Relaxed surfaces of KSiH3 (Pnma)

Miller indices refer to the conventional cell with roughly a = 8.8 Å, b = 5.4 Å, c = 6.8 Å. A slab's termination, or an adsorbate's site, needn't be the most stable one. Unless it was free, the lattice is the bulk crystal's, which may come from another functional.

A (210) slab (48 H, 16 K and 16 Si atoms), relaxed in r2SCAN:
80
Lattice="6.7411 0 0 0 13.8393 0 0 0 27.9645" pbc="T T F"
H 5.491 0.314 7.788
H 4.62 7.234 7.788
Si 5.651 6.16 8.205
Si 4.461 13.08 8.205
H 0.733 2.628 8.373
H 2.637 9.548 8.373
K 4.709 2.844 8.492
K 5.403 9.763 8.492
H 2.286 4.247 8.554
H 1.085 11.167 8.554
H 4.677 5.555 9.241
H 5.435 12.475 9.241
H 3.846 0.168 9.279
H 6.266 7.088 9.279
K 1.084 0.006 9.38
K 2.286 6.926 9.38
Si 1.248 3.571 9.465
Si 2.123 10.491 9.465
H 2.263 2.538 10.004
H 1.108 9.458 10.004
H 4.748 3.018 11.193
H 5.364 9.937 11.193
Si 5.751 1.939 11.674
Si 4.361 8.859 11.674
H 2.884 5.549 11.827
K 5.719 5.545 11.789
H 0.486 12.469 11.827
K 4.392 12.465 11.789
H 2.09 0.189 11.984
H 1.281 7.108 11.984
H 4.699 1.3 12.61
H 5.412 8.22 12.61
H 6.315 2.847 12.776
K 2.356 2.864 12.752
K 1.015 9.784 12.752
H 3.796 9.767 12.776
Si 2.312 6.45 12.931
Si 1.059 13.369 12.931
H 1.292 5.381 13.397
H 2.078 12.301 13.397
H 5.449 5.823 14.568
H 4.663 12.742 14.568
Si 4.43 4.754 15.033
Si 5.682 11.674 15.033
H 2.945 1.437 15.188
K 5.726 1.42 15.212
K 4.386 8.34 15.212
H 0.426 8.356 15.188
H 1.329 2.984 15.354
H 2.042 9.903 15.354
H 5.46 4.095 15.981
H 4.652 11.015 15.981
H 3.857 5.655 16.137
H 6.255 12.574 16.137
K 1.022 5.659 16.176
K 2.349 12.578 16.176
Si 2.38 2.345 16.29
Si 0.99 9.265 16.29
H 1.377 1.266 16.771
H 1.993 8.186 16.771
H 5.633 1.746 17.961
H 4.478 8.666 17.961
Si 4.618 0.713 18.499
Si 5.493 7.633 18.499
K 4.455 4.278 18.584
K 5.657 11.198 18.584
H 0.476 4.116 18.686
H 2.064 5.648 18.723
H 2.895 11.036 18.686
H 1.306 12.568 18.723
H 5.656 0.037 19.411
H 4.455 6.956 19.411
K 1.338 1.44 19.473
K 2.032 8.36 19.473
H 4.104 1.656 19.592
H 6.008 8.576 19.592
Si 1.09 5.043 19.759
Si 2.28 11.963 19.759
H 2.121 3.97 20.176
H 1.25 10.89 20.176

A (101) slab (24 H, 8 K and 8 Si atoms), relaxed in r2SCAN:
40
Lattice="5.3386 0 0 0 11.0891 0 0 0 25.8556" pbc="T T F"
K 1.335 7.635 8.099
H 2.883 5.339 8.175
H 5.124 5.339 8.175
H 4.004 7.193 8.747
H 0.21 10.022 8.817
H 2.459 10.022 8.817
Si 4.004 5.707 9.175
K 1.335 3.334 9.521
Si 1.335 10.864 9.462
H 4.004 2.267 9.606
H 1.335 10.008 10.749
Si 4.004 1.509 10.933
K 4.004 9.022 10.977
Si 1.335 6.584 11.313
H 2.893 2.391 11.562
H 5.115 2.391 11.562
H 1.335 5.102 11.699
H 0.213 6.958 12.302
H 2.457 6.958 12.302
K 4.004 4.671 12.793
K 1.335 0.631 13.062
H 2.882 9.434 13.554
H 5.126 9.434 13.554
H 4.004 0.201 14.157
H 0.224 2.911 14.294
H 2.445 2.911 14.294
Si 4.004 9.808 14.543
Si 1.335 3.793 14.922
K 1.335 7.37 14.879
H 4.004 6.384 15.106
H 1.335 3.036 16.249
K 4.004 1.968 16.334
Si 4.004 5.528 16.393
Si 1.335 10.685 16.68
H 2.879 6.37 17.038
H 5.129 6.37 17.038
H 1.335 9.199 17.109
H 0.214 11.053 17.681
H 2.455 11.053 17.681
K 4.004 8.757 17.756

A (001) slab (24 H, 8 K and 8 Si atoms), relaxed in r2SCAN:
40
Lattice="5.3386 0 0 0 8.8049 0 0 0 28.0407" pbc="T T F"
H 4.004 6.179 7.764
Si 4.004 4.736 8.306
K 1.335 7.16 8.514
H 2.89 0.533 8.578
H 5.117 0.533 8.578
H 2.902 5.069 9.345
H 5.105 5.069 9.345
K 1.335 2.623 9.513
Si 4.004 0.257 9.61
H 4.004 1.697 10.145
H 1.335 7.087 11.213
Si 1.335 8.531 11.742
K 4.004 6.143 11.757
H 0.22 3.825 11.905
H 2.449 3.825 11.905
H 0.22 8.239 12.772
H 2.449 8.239 12.772
K 4.004 1.736 12.936
Si 1.335 4.123 12.936
H 1.335 2.689 13.486
H 4.004 6.116 14.555
Si 4.004 4.682 15.105
K 1.335 7.069 15.104
H 2.889 0.565 15.269
H 5.119 0.565 15.269
H 2.89 4.98 16.135
H 5.118 4.98 16.135
Si 4.004 0.274 16.299
K 1.335 2.662 16.284
H 4.004 1.718 16.827
H 1.335 7.108 17.896
Si 1.335 8.547 18.431
K 4.004 6.182 18.528
H 0.233 3.736 18.696
H 2.436 3.736 18.696
K 4.004 1.645 19.527
H 0.221 8.272 19.462
H 2.448 8.272 19.462
Si 1.335 4.069 19.734
H 1.335 2.626 20.277

A (010) slab (24 H, 8 K and 8 Si atoms), relaxed in r2SCAN:
40
Lattice="6.7411 0 0 0 8.8049 0 0 0 25.7977" pbc="T T F"
H 5.347 0.599 7.716
H 4.764 5.002 7.716
Si 4.3 0.369 8.808
Si 5.811 4.772 8.808
H 3.879 1.847 8.909
H 6.233 6.249 8.909
K 0.936 1.737 8.97
K 2.435 6.139 8.97
H 5.313 0.5 9.962
H 4.799 4.903 9.962
H 2.131 3.831 10.494
H 1.24 8.234 10.494
K 4.43 2.667 11.542
K 5.682 7.07 11.542
H 0.495 2.735 11.562
Si 1.096 4.149 11.603
H 2.876 7.138 11.562
Si 2.274 8.551 11.603
H 2.101 3.782 12.723
H 1.269 8.184 12.723
H 5.472 0.621 13.075
H 4.64 5.023 13.075
Si 4.467 0.254 14.195
H 3.866 1.667 14.236
Si 5.645 4.656 14.195
H 6.246 6.069 14.236
K 1.059 1.735 14.255
K 2.311 6.137 14.255
H 5.501 0.571 15.304
H 4.611 4.974 15.304
H 1.942 3.902 15.836
H 1.428 8.305 15.836
K 4.306 2.666 16.828
K 5.805 7.068 16.828
H 0.508 2.556 16.889
H 2.862 6.958 16.889
Si 0.93 4.033 16.99
Si 2.441 8.436 16.99
H 1.977 3.803 18.081
H 1.394 8.206 18.081
